Relaxed structures from a DFT study of an O vacancy holding one H in amorphous InGaZnO4

They can include metastable forms and reference structures, such as a clean host or a free molecule. Learned potentials proposed many of the starting structures, and made any amorphous part.

A periodic cell (24 Ga, 1 H, 24 In, 95 O and 24 Zn atoms, charge +1), relaxed in r2SCAN:
168
Lattice="12.8387 0 0 0 12.8387 0 0 0 12.8387" pbc="T T T"
O 3.629 3.184 0.01
O 2.421 6.097 0.151
O 12.601 9.352 0.177
In 12.699 12.565 0.161
In 6.568 12.205 0.318
O 6.725 3.77 0.407
O 9.795 6.539 0.459
O 7.068 9.998 0.508
Zn 3.043 10.575 0.521
Zn 11.425 2.782 0.6
O 9.898 9.706 0.58
In 0.793 7.654 0.721
In 8.464 8.193 0.671
In 1.688 2.329 0.794
Ga 5.279 2.769 0.892
Zn 9.389 11.569 0.88
O 2.727 8.572 0.998
O 5.458 0.982 1.085
O 4.971 6.169 1.094
O 1.488 11.694 1.329
O 4.767 11.182 1.406
O 12.658 1.513 1.535
Zn 8.433 3.598 1.463
Ga 3.421 5.198 1.579
O 11.208 11.948 1.552
Zn 11.59 10.001 1.733
Zn 10.873 5.981 1.983
O 7.944 12.28 1.964
O 1.929 3.998 2.092
O 10.503 4.005 2.051
Zn 4.244 12.809 2.237
O 12.732 6.652 2.317
O 2.68 1.197 2.382
O 4.626 3.65 2.468
In 6.21 9.937 2.476
O 7.616 8.237 2.596
Zn 6.071 6.751 2.694
O 7.555 2.37 2.834
O 7.593 5.273 2.797
Ga 3.091 8.145 2.832
Zn 11.688 0.421 2.97
Ga 1.699 12.473 2.975
O 2.846 6.304 3.053
Ga 8.266 0.734 3.233
O 4.869 8.434 3.163
O 1.688 9.06 3.538
O 11.327 9.359 3.533
O 10.111 1.384 3.619
In 3.025 2.825 3.646
In 0.8 5.194 3.59
O 10.093 6.734 3.58
Zn 9.336 8.49 3.648
Ga 10.616 3.198 3.702
In 6.335 3.841 3.708
Zn 12.8 8.131 3.828
O 3.175 11.878 3.974
O 0.348 12.832 4.101
Ga 8.749 5.715 4.179
O 12.319 3.622 4.296
O 5.386 5.734 4.372
O 6.063 10.561 4.443
O 9.301 4.009 4.744
O 2.359 4.372 4.837
O 8.156 12.683 4.832
O 4.339 1.909 4.944
Ga 3.583 5.796 4.941
Zn 2.248 10.27 4.917
O 0.125 6.638 5.012
Zn 5.056 8.978 5.159
O 8.994 9.542 5.178
Zn 4.138 12.825 5.405
O 3.452 7.538 5.489
In 10.96 10.11 5.524
Zn 9.738 0.669 5.723
Ga 7.068 11.44 5.69
O 6.694 3.758 5.782
O 8.185 6.387 5.808
O 10.988 12.126 5.801
O 0.599 10.363 6.004
In 0.145 12.42 6.213
Ga 8.469 3.319 6.26
In 12.472 3.26 6.35
O 3.703 10.097 6.33
In 6.166 6.057 6.438
O 10.585 2.464 6.489
O 5.788 12.699 6.463
In 4.79 3.025 6.629
O 6.152 8.159 6.556
Zn 8.118 8.643 6.601
O 4.212 5.049 6.731
Ga 12.777 6.469 6.775
O 0.515 1.51 6.879
O 2.599 12.686 6.861
O 8.379 1.558 6.991
O 0.74 4.785 7.153
O 11.389 9.01 7.226
O 7.436 10.554 7.299
Zn 9.328 6.047 7.385
In 3.029 8.223 7.352
Ga 6.795 0.863 7.643
O 11.237 5.888 7.665
O 0.935 7.739 7.674
Ga 3.148 11.177 7.732
O 3.094 2.703 7.84
Ga 2.008 1.279 7.888
O 8.671 4.236 7.872
Ga 0.197 9.733 7.867
O 5.972 2.423 8.21
Zn 6.15 9.436 8.179
In 2.466 4.632 8.284
O 8.859 7.726 8.269
O 12.575 11.55 8.269
In 9.951 2.275 8.483
O 2.075 9.87 8.512
O 6.228 6.022 8.64
O 3.004 6.548 8.796
O 4.55 8.658 8.919
Zn 10.48 8.754 8.924
O 11.897 3.169 9.078
O 7.093 0.059 9.244
Ga 11.755 5.015 9.208
In 6.977 3.945 9.33
Ga 4.74 6.82 9.401
O 3.846 11.723 9.351
O 10.295 0.466 9.482
O 1.432 0.812 9.603
Ga 1.029 7.56 9.607
Ga 11.372 11.824 9.593
O 0.544 5.765 9.718
O 12.587 8.939 9.727
O 10 10.526 9.809
O 7.124 9.332 10.046
O 8.667 2.665 10.111
In 8.069 11.284 10.054
Zn 5.393 12.786 10.089
In 8.037 7.349 10.163
O 2.246 3.684 10.315
Zn 3.393 9.783 10.26
In 0.197 2.211 10.578
O 10.615 5.217 10.622
Ga 2.668 12.681 10.612
O 5.346 3.921 10.668
O 7.768 5.338 10.825
O 4.027 1.089 10.872
O 10.021 8.032 10.877
Ga 3.861 2.942 10.977
O 2.036 8.193 11.056
O 4.569 6.554 11.181
Zn 0.67 9.921 11.279
O 6.107 11.413 11.296
O 12.079 11.375 11.303
In 9.564 1.196 11.395
Zn 9.186 4.139 11.387
O 2.282 11.126 11.514
In 1.23 5.109 11.62
Ga 6.197 9.452 11.748
Zn 10.807 9.757 11.668
O 11.655 1.237 11.816
Ga 10.835 6.64 11.78
O 4.391 9.25 11.911
O 8.596 12.325 12.007
O 7.028 7.616 12.083
H 1.591 0.95 12.233
In 6.075 5.477 12.19
O 12.58 6.489 12.223
O 0.285 3.423 12.343
Ga 3.504 7.612 12.282
O 9.539 2.831 12.774

A periodic cell (24 Ga, 1 H, 24 In, 95 O and 24 Zn atoms, charge +1), relaxed in HSE06:
168
Lattice="12.8387 0 0 0 12.8387 0 0 0 12.8387" pbc="T T T"
O 3.631 3.16 0.005
O 2.43 6.094 0.126
O 12.604 9.332 0.183
In 12.7 12.577 0.168
In 6.563 12.203 0.346
O 6.718 3.77 0.407
O 9.817 6.578 0.465
O 7.056 10.007 0.525
Zn 3.031 10.578 0.526
Zn 11.429 2.791 0.595
O 9.89 9.723 0.582
In 0.792 7.638 0.719
In 8.471 8.209 0.678
In 1.688 2.335 0.793
Ga 5.276 2.764 0.89
Zn 9.397 11.591 0.873
O 2.718 8.559 0.986
O 5.459 0.979 1.091
O 4.98 6.139 1.086
O 1.483 11.716 1.335
O 4.76 11.18 1.416
O 12.663 1.524 1.531
Zn 8.428 3.575 1.452
O 11.22 11.951 1.549
Ga 3.417 5.207 1.568
Zn 11.587 10.005 1.735
O 7.961 12.313 1.949
Zn 10.866 5.976 1.992
O 1.94 4.004 2.08
O 10.503 3.996 2.059
Zn 4.238 12.811 2.243
O 12.743 6.641 2.317
O 2.672 1.215 2.385
O 4.637 3.638 2.469
In 6.189 9.914 2.473
O 7.619 8.236 2.583
Zn 6.072 6.734 2.69
O 7.559 2.371 2.841
O 7.594 5.267 2.821
Ga 3.091 8.139 2.819
Zn 11.69 0.427 2.965
O 2.85 6.304 3.041
Ga 1.694 12.498 2.978
Ga 8.272 0.74 3.238
O 4.865 8.422 3.157
O 1.705 9.054 3.545
O 11.345 9.35 3.541
O 10.114 1.386 3.624
In 3.037 2.839 3.634
In 0.801 5.189 3.587
O 10.085 6.713 3.592
Zn 9.335 8.468 3.65
Ga 10.614 3.198 3.71
In 6.338 3.839 3.7
Zn 12.82 8.12 3.836
O 3.167 11.902 3.973
O 0.342 12.835 4.104
Ga 8.75 5.694 4.201
O 12.316 3.626 4.299
O 5.381 5.724 4.371
O 6.068 10.544 4.426
O 9.306 3.992 4.766
O 2.355 4.376 4.811
O 8.152 12.679 4.826
Ga 3.583 5.792 4.936
Zn 2.249 10.281 4.916
O 4.312 1.925 4.954
O 0.131 6.618 5.017
Zn 5.056 8.968 5.165
O 9.017 9.506 5.181
Zn 4.117 0.012 5.423
O 3.453 7.524 5.502
In 10.953 10.105 5.517
Zn 9.738 0.659 5.725
Ga 7.045 11.447 5.675
O 6.683 3.74 5.763
O 8.174 6.356 5.822
O 10.985 12.111 5.797
O 0.614 10.392 6.021
In 0.125 12.424 6.214
In 12.485 3.238 6.334
Ga 8.443 3.319 6.268
O 3.698 10.085 6.337
In 6.152 6.049 6.427
O 5.798 12.72 6.446
O 10.613 2.445 6.511
In 4.79 3.023 6.629
O 6.151 8.138 6.554
Zn 8.104 8.643 6.599
O 4.202 5.029 6.708
Ga 12.788 6.444 6.779
O 0.538 1.501 6.862
O 2.624 12.687 6.887
O 8.387 1.559 6.99
O 0.731 4.755 7.168
O 11.391 9.05 7.231
O 7.409 10.539 7.259
Zn 9.323 6.047 7.404
In 3.02 8.212 7.353
Ga 6.805 0.861 7.641
O 11.242 5.89 7.671
O 0.93 7.728 7.672
Ga 3.14 11.161 7.733
O 3.099 2.701 7.84
Ga 2.014 1.279 7.893
O 8.667 4.227 7.873
Ga 0.194 9.757 7.871
O 5.99 2.429 8.191
Zn 6.15 9.428 8.181
In 2.475 4.623 8.268
O 8.849 7.726 8.293
O 12.567 11.568 8.281
In 9.955 2.283 8.481
O 2.068 9.857 8.505
O 6.188 5.968 8.604
O 3.01 6.529 8.775
O 4.546 8.639 8.907
Zn 10.466 8.785 8.915
O 11.883 3.174 9.119
O 7.077 0.025 9.226
Ga 11.757 5.019 9.213
In 6.967 3.954 9.322
Ga 4.737 6.803 9.385
O 3.838 11.702 9.355
O 10.317 0.495 9.498
O 1.434 0.83 9.611
Ga 1.012 7.571 9.598
Ga 11.365 11.834 9.607
O 0.534 5.781 9.727
O 12.589 8.956 9.726
O 9.984 10.552 9.818
O 8.665 2.671 10.1
O 7.125 9.351 10.06
In 8.063 11.3 10.103
Zn 5.386 12.767 10.097
In 8.067 7.382 10.2
O 2.277 3.715 10.305
Zn 3.393 9.772 10.256
In 0.177 2.195 10.587
O 10.608 5.248 10.616
Ga 2.666 12.675 10.601
O 5.362 3.901 10.68
O 7.752 5.365 10.809
O 4.017 1.086 10.855
O 10.039 8.046 10.885
Ga 3.862 2.94 10.974
O 2.044 8.191 11.031
O 4.594 6.566 11.171
Zn 0.667 9.927 11.285
O 6.12 11.427 11.326
O 12.076 11.384 11.316
In 9.566 1.22 11.393
Zn 9.182 4.156 11.352
O 2.278 11.132 11.515
In 1.239 5.106 11.602
Zn 10.812 9.766 11.676
O 11.649 1.238 11.832
Ga 10.851 6.653 11.786
Ga 6.198 9.455 11.762
O 4.395 9.244 11.905
O 8.601 12.358 12.004
O 7.051 7.637 12.093
H 1.572 0.957 12.238
In 6.07 5.463 12.178
O 12.591 6.474 12.229
O 0.305 3.42 12.323
Ga 3.495 7.612 12.253
O 9.546 2.857 12.752

A periodic cell (24 Ga, 24 In, 96 O and 24 Zn atoms), relaxed in r2SCAN:
168
Lattice="12.8387 0 0 0 12.8387 0 0 0 12.8387" pbc="T T T"
O 3.638 3.215 0.027
In 12.715 12.606 0.147
O 2.426 6.1 0.155
O 12.595 9.352 0.162
In 6.559 12.206 0.32
O 6.715 3.781 0.425
O 9.805 6.546 0.465
O 7.071 10 0.519
Zn 3.013 10.586 0.535
Zn 11.404 2.785 0.582
O 9.903 9.719 0.588
In 0.796 7.66 0.705
In 8.475 8.203 0.673
In 1.666 2.355 0.81
Ga 5.273 2.775 0.905
Zn 9.398 11.584 0.881
O 2.727 8.575 1.001
O 5.457 0.987 1.095
O 4.984 6.168 1.109
O 4.766 11.186 1.409
O 1.464 11.639 1.375
Zn 8.425 3.624 1.48
O 11.215 11.963 1.544
O 12.641 1.549 1.566
Ga 3.429 5.201 1.579
Zn 11.618 10.029 1.728
Zn 10.888 5.985 1.985
O 7.947 12.288 1.967
O 1.939 4.015 2.112
O 10.508 4.019 2.059
Zn 4.233 12.813 2.237
O 12.746 6.664 2.318
O 2.668 1.199 2.392
O 4.63 3.651 2.487
In 6.211 9.943 2.482
O 7.624 8.239 2.601
Zn 6.082 6.758 2.7
O 7.559 2.376 2.847
O 7.61 5.27 2.807
Ga 3.097 8.151 2.829
Zn 11.696 0.434 2.962
Ga 1.7 12.463 2.983
O 2.861 6.312 3.062
Ga 8.273 0.741 3.237
O 4.873 8.443 3.172
O 11.339 9.364 3.523
O 10.116 1.391 3.632
In 0.815 5.207 3.6
O 10.104 6.738 3.583
Zn 9.349 8.495 3.647
O 1.702 9.058 3.558
In 3.024 2.824 3.656
Ga 10.632 3.203 3.699
In 6.339 3.845 3.717
Zn 12.812 8.136 3.829
O 3.187 11.88 3.977
O 0.341 12.815 4.101
Ga 8.767 5.712 4.189
O 12.327 3.64 4.304
O 5.405 5.748 4.376
O 6.072 10.565 4.451
O 9.325 4.011 4.76
O 2.377 4.381 4.846
O 8.16 12.689 4.835
O 4.357 1.915 4.941
Zn 2.254 10.279 4.932
Ga 3.602 5.804 4.95
O 0.128 6.645 5.022
Zn 5.052 8.987 5.173
O 9.017 9.539 5.182
Zn 4.143 12.831 5.412
O 3.466 7.541 5.509
In 10.985 10.107 5.523
Zn 9.742 0.672 5.732
Ga 7.068 11.456 5.698
O 6.715 3.763 5.784
O 8.202 6.389 5.815
O 10.983 12.126 5.799
O 0.58 10.362 5.994
In 0.141 12.426 6.213
Ga 8.487 3.321 6.275
O 3.703 10.102 6.341
In 12.483 3.269 6.356
In 6.183 6.07 6.446
O 10.601 2.464 6.513
O 5.801 12.72 6.467
In 4.806 3.035 6.626
O 6.17 8.171 6.558
Zn 8.133 8.658 6.61
O 4.244 5.059 6.732
O 0.57 1.525 6.791
Ga 12.786 6.46 6.788
O 2.618 12.678 6.832
O 8.392 1.56 7.005
O 0.764 4.784 7.156
O 11.39 8.993 7.228
O 7.44 10.563 7.301
Zn 9.348 6.05 7.395
In 3.022 8.235 7.368
Ga 6.805 0.874 7.661
O 11.253 5.844 7.669
O 0.932 7.732 7.689
O 3.107 2.715 7.816
Ga 3.149 11.191 7.755
Ga 2.031 1.279 7.856
O 8.68 4.245 7.88
Ga 0.192 9.737 7.87
O 5.989 2.444 8.208
Zn 6.146 9.45 8.181
O 12.529 11.544 8.249
In 2.477 4.628 8.31
O 8.873 7.729 8.271
In 9.981 2.273 8.508
O 2.053 9.875 8.497
O 6.246 6.047 8.653
O 3.02 6.548 8.791
O 4.55 8.67 8.926
Zn 10.486 8.762 8.935
O 11.928 3.132 9.124
Ga 11.776 4.975 9.224
O 7.076 0.062 9.259
In 6.987 3.959 9.335
Ga 4.745 6.835 9.406
O 3.85 11.701 9.36
O 10.241 0.443 9.486
O 1.423 0.776 9.501
Ga 1.016 7.565 9.623
Ga 11.353 11.827 9.598
O 0.552 5.763 9.72
O 12.578 8.946 9.736
O 9.988 10.521 9.817
O 7.126 9.332 10.044
O 8.667 2.683 10.111
In 8.065 11.293 10.062
Zn 5.35 12.75 10.071
In 8.038 7.354 10.162
O 2.285 3.708 10.325
Zn 3.441 9.87 10.275
O 10.608 5.23 10.608
In 0.24 2.12 10.659
O 5.366 3.933 10.678
O 4.051 1.111 10.842
O 7.774 5.35 10.835
Ga 2.557 12.809 10.789
O 10.017 8.038 10.889
Ga 3.882 2.947 10.994
O 2.022 8.179 11.07
O 4.572 6.554 11.184
Zn 0.69 9.95 11.273
O 6.106 11.402 11.301
O 12.076 11.387 11.295
In 9.512 1.213 11.409
Zn 9.192 4.155 11.397
O 2.317 11.093 11.509
In 1.235 5.102 11.622
Zn 10.829 9.759 11.679
O 11.55 1.271 11.85
Ga 10.836 6.643 11.777
Ga 6.205 9.449 11.755
O 4.405 9.236 11.912
O 8.571 12.33 12.021
O 1.498 0.92 12.091
O 7.038 7.622 12.091
In 6.075 5.481 12.195
O 12.58 6.494 12.216
Ga 3.493 7.621 12.265
O 0.254 3.462 12.365
O 9.49 2.862 12.794

A periodic cell (24 Ga, 1 H, 24 In, 95 O and 24 Zn atoms, net moment 1 μB), relaxed in r2SCAN:
168
Lattice="12.8387 0 0 0 12.8387 0 0 0 12.8387" pbc="T T T"
O 2.344 6.109 0.106
O 3.944 3.774 0.191
O 12.619 9.348 0.19
In 12.669 12.445 0.245
In 6.689 12.223 0.266
O 6.921 3.972 0.49
O 9.759 6.558 0.488
Zn 3.113 10.512 0.462
Zn 11.421 2.705 0.633
O 9.915 9.702 0.622
O 7.064 10.004 0.552
O 5.611 1.137 0.719
In 1.686 2.287 0.707
In 0.795 7.625 0.71
In 8.45 8.219 0.749
Ga 5.501 2.934 0.922
Zn 9.453 11.571 0.907
O 2.738 8.55 0.988
O 4.984 6.271 1.122
O 4.808 11.303 1.34
O 1.6 11.64 1.319
Ga 3.434 5.186 1.432
Zn 8.562 3.708 1.525
O 12.738 1.497 1.559
Zn 4.223 0.213 1.65
O 11.247 11.888 1.671
Zn 11.6 9.924 1.788
O 8.006 12.323 1.949
O 1.951 3.928 2.037
Zn 10.871 6.006 2
O 10.559 4.015 2.084
O 2.73 1.159 2.295
O 12.736 6.617 2.317
In 6.17 10.014 2.5
O 4.787 3.514 2.58
Zn 6.066 6.788 2.726
O 7.594 8.291 2.662
O 7.629 2.388 2.806
O 7.643 5.336 2.849
Ga 3.081 8.09 2.821
Zn 11.784 0.426 3.037
O 2.872 6.236 2.993
Ga 1.837 12.396 2.976
Ga 8.343 0.762 3.23
O 4.835 8.501 3.178
O 1.632 8.957 3.504
O 10.177 1.391 3.597
In 3.077 2.784 3.588
In 0.829 5.138 3.551
O 10.104 6.771 3.615
O 11.303 9.324 3.582
Ga 10.643 3.203 3.742
In 6.445 3.864 3.748
Zn 9.286 8.512 3.741
Zn 12.749 8.053 3.842
O 0.477 0.01 4.09
O 3.133 11.732 4.085
Ga 8.782 5.741 4.243
O 12.346 3.592 4.322
O 5.415 5.747 4.387
O 6.109 10.592 4.476
O 9.299 4.003 4.763
O 2.374 4.314 4.79
O 8.22 12.709 4.832
Ga 3.589 5.736 4.898
Zn 2.186 10.168 4.884
O 4.217 1.823 4.996
O 0.127 6.557 5
Zn 5.061 8.997 5.155
O 8.986 9.579 5.272
Zn 4.162 12.743 5.362
O 3.434 7.462 5.456
In 10.981 10.121 5.556
Ga 7.124 11.477 5.713
O 11.066 12.152 5.731
Zn 9.785 0.667 5.752
O 6.694 3.687 5.797
O 8.157 6.37 5.852
O 0.558 10.321 5.987
In 0.233 12.4 6.191
Ga 8.459 3.285 6.278
O 3.651 9.983 6.255
In 12.493 3.225 6.376
In 6.119 6.107 6.443
O 5.829 12.736 6.43
O 10.584 2.444 6.47
In 4.759 2.975 6.609
O 6.142 8.215 6.581
O 4.185 5.004 6.701
Zn 8.072 8.732 6.728
Ga 12.787 6.43 6.766
O 0.52 1.478 6.933
O 2.608 12.639 6.964
O 8.39 1.517 7.068
O 0.748 4.76 7.169
O 11.381 9.011 7.248
In 3.03 8.159 7.322
Zn 9.305 6.052 7.406
O 7.441 10.628 7.38
O 11.218 5.87 7.62
O 0.922 7.737 7.636
Ga 6.763 0.853 7.707
Ga 3.222 11.091 7.675
O 3.099 2.658 7.879
O 8.684 4.211 7.886
Ga 0.214 9.718 7.865
Ga 2.007 1.243 7.967
O 5.954 2.436 8.195
Zn 5.948 9.652 8.216
In 2.495 4.595 8.264
O 8.867 7.73 8.306
O 12.587 11.537 8.25
In 9.931 2.325 8.48
O 2.093 9.864 8.504
O 6.129 5.882 8.598
O 2.919 6.531 8.798
O 4.535 8.495 8.897
Zn 10.496 8.784 8.943
O 4.545 11.11 8.922
O 11.834 3.223 9.064
Ga 11.692 5.056 9.207
O 7.004 0.11 9.35
In 6.94 3.927 9.329
Ga 4.688 6.724 9.395
O 10.728 0.696 9.597
Ga 1.071 7.547 9.574
Ga 11.389 11.793 9.577
O 1.403 0.886 9.681
O 0.438 5.817 9.743
O 12.613 8.935 9.715
O 9.945 10.616 9.685
In 7.984 11.245 9.946
Zn 5.183 12.531 10.047
O 8.651 2.649 10.124
O 7.081 9.316 10.058
In 8.052 7.396 10.195
Zn 3.498 9.783 10.19
O 2.468 4.008 10.334
In 12.581 1.888 10.521
O 10.515 5.282 10.59
O 5.506 3.729 10.834
O 7.732 5.387 10.778
O 10.046 8.096 10.906
Ga 2.489 0.11 11.029
O 2.021 8.195 11.06
Ga 3.838 3.196 11.232
O 4.561 6.489 11.183
Zn 0.749 9.927 11.231
O 12.063 11.3 11.291
O 6.089 11.376 11.322
Zn 9.115 4.181 11.399
O 2.421 11.117 11.391
In 9.44 1.221 11.455
In 1.125 5.049 11.586
Zn 10.878 9.729 11.728
Ga 10.796 6.649 11.799
Ga 6.199 9.444 11.784
O 4.395 9.212 11.913
H 1.075 0.466 12.037
O 3.099 1.597 11.986
O 8.623 12.265 11.983
O 11.429 1.126 12.095
O 7.053 7.64 12.121
O 0.284 3.235 12.171
In 6.104 5.543 12.236
O 12.501 6.389 12.321
Ga 3.48 7.584 12.255
O 9.539 2.912 12.772

A periodic cell (24 Ga, 1 H, 24 In, 95 O and 24 Zn atoms, net moment 1 μB), relaxed in HSE06:
168
Lattice="12.8387 0 0 0 12.8387 0 0 0 12.8387" pbc="T T T"
O 2.345 6.117 0.081
O 3.957 3.785 0.192
O 12.624 9.33 0.195
In 12.671 12.46 0.239
In 6.683 12.231 0.29
O 6.92 3.981 0.48
O 9.78 6.591 0.492
Zn 3.098 10.522 0.472
Zn 11.423 2.723 0.625
O 9.909 9.713 0.627
O 7.057 10.016 0.564
O 5.608 1.141 0.717
In 1.678 2.291 0.713
In 0.795 7.612 0.712
In 8.456 8.231 0.747
Ga 5.507 2.939 0.914
Zn 9.455 11.583 0.899
O 2.729 8.543 0.977
O 4.995 6.253 1.116
O 1.587 11.661 1.327
Ga 3.428 5.2 1.409
O 4.801 11.308 1.353
O 12.737 1.504 1.548
Zn 8.558 3.691 1.518
Zn 4.224 0.226 1.663
O 11.256 11.892 1.653
Zn 11.599 9.935 1.795
O 8.019 12.352 1.934
O 1.961 3.93 2.025
Zn 10.865 5.998 2.01
O 10.554 4.004 2.094
O 2.724 1.171 2.305
O 12.745 6.605 2.315
In 6.151 9.99 2.489
O 4.81 3.474 2.583
O 7.597 8.281 2.641
Zn 6.07 6.766 2.725
O 7.64 2.387 2.81
Ga 3.083 8.082 2.808
O 7.644 5.317 2.874
Zn 11.783 0.43 3.019
O 2.874 6.234 2.974
Ga 1.824 12.415 2.984
Ga 8.348 0.765 3.234
O 4.833 8.487 3.169
In 0.83 5.132 3.544
O 1.651 8.95 3.509
O 10.18 1.386 3.607
In 3.091 2.8 3.575
O 10.097 6.738 3.629
O 11.326 9.309 3.587
Ga 10.64 3.196 3.75
In 6.447 3.849 3.747
Zn 9.287 8.478 3.735
Zn 12.775 8.04 3.851
O 0.457 0.004 4.094
O 3.114 11.755 4.095
O 12.344 3.592 4.317
Ga 8.783 5.708 4.264
O 5.407 5.727 4.385
O 6.113 10.574 4.447
O 9.305 3.975 4.789
O 2.367 4.318 4.762
O 8.211 12.705 4.826
Ga 3.586 5.731 4.894
Zn 2.187 10.178 4.886
O 4.182 1.85 5.014
O 0.131 6.534 5.005
Zn 5.062 8.989 5.154
O 9.016 9.521 5.271
Zn 4.117 12.779 5.391
O 3.428 7.447 5.463
In 10.975 10.106 5.551
Ga 7.084 11.492 5.689
O 11.051 12.124 5.75
Zn 9.785 0.658 5.752
O 6.678 3.661 5.782
O 8.145 6.318 5.867
O 0.571 10.345 6.002
In 0.203 12.4 6.193
In 12.517 3.197 6.35
Ga 8.428 3.287 6.292
O 3.65 9.968 6.26
In 6.104 6.092 6.433
O 5.828 12.761 6.415
O 10.628 2.414 6.496
In 4.756 2.972 6.622
O 6.136 8.18 6.564
O 4.17 4.984 6.682
Zn 8.048 8.735 6.72
Ga 12.795 6.407 6.771
O 0.561 1.465 6.905
O 2.647 12.636 6.998
O 8.403 1.523 7.061
O 0.736 4.728 7.186
In 3.029 8.146 7.32
O 11.39 9.042 7.256
O 7.401 10.609 7.316
Zn 9.301 6.053 7.424
O 11.222 5.88 7.63
O 0.923 7.724 7.632
Ga 6.78 0.85 7.697
Ga 3.224 11.069 7.68
O 3.103 2.657 7.897
O 8.682 4.2 7.891
Ga 0.214 9.738 7.869
Ga 2.018 1.236 7.976
O 5.973 2.432 8.182
Zn 5.947 9.662 8.225
In 2.497 4.588 8.257
O 8.855 7.732 8.324
O 12.588 11.553 8.266
In 9.941 2.33 8.478
O 2.091 9.848 8.498
O 6.088 5.829 8.568
O 2.926 6.515 8.779
O 4.541 8.476 8.88
Zn 10.477 8.816 8.933
O 4.536 11.09 8.934
O 11.818 3.229 9.111
Ga 11.693 5.062 9.21
O 7.005 0.074 9.321
In 6.928 3.926 9.329
Ga 4.687 6.708 9.381
O 10.724 0.707 9.605
Ga 1.061 7.559 9.561
Ga 11.383 11.804 9.587
O 1.397 0.905 9.689
O 12.62 8.95 9.714
O 9.931 10.644 9.68
O 0.43 5.833 9.751
In 7.995 11.271 10.031
Zn 5.192 12.517 10.042
O 8.65 2.649 10.113
O 7.096 9.342 10.079
In 8.076 7.426 10.222
Zn 3.496 9.77 10.188
O 2.477 4.03 10.333
In 12.586 1.898 10.534
O 10.512 5.309 10.586
O 5.503 3.72 10.834
O 7.714 5.412 10.761
O 10.06 8.108 10.914
Ga 2.486 0.124 11.028
O 2.037 8.203 11.029
Ga 3.83 3.207 11.238
O 4.578 6.505 11.175
Zn 0.754 9.939 11.224
O 12.058 11.306 11.301
O 6.104 11.394 11.347
Zn 9.109 4.196 11.365
O 2.417 11.133 11.398
In 9.454 1.247 11.451
In 1.126 5.054 11.575
Ga 10.807 6.658 11.803
Ga 6.2 9.454 11.794
Zn 10.909 9.717 11.753
O 4.401 9.214 11.911
H 1.06 0.494 12.036
O 3.074 1.617 11.991
O 8.619 12.308 11.985
O 11.431 1.14 12.091
O 7.07 7.657 12.127
O 0.297 3.246 12.17
In 6.102 5.543 12.226
Ga 3.473 7.593 12.228
O 12.51 6.388 12.32
O 9.545 2.935 12.75
